Relaxed crystal structures

NaCoF3 (Pnma), relaxed in r2SCAN+U:
{"group": "Pbnm", "cell": {"a": 5.404, "b": 5.613, "c": 7.722}, "sites": [["Na", "4c", 0.9855, 0.0619, 0.25], ["Co", "4b", 0, 0.5, 0], ["F", "4c", 0.1136, 0.455, 0.25], ["F", "8d", 0.693, 0.303, 0.0568]]}
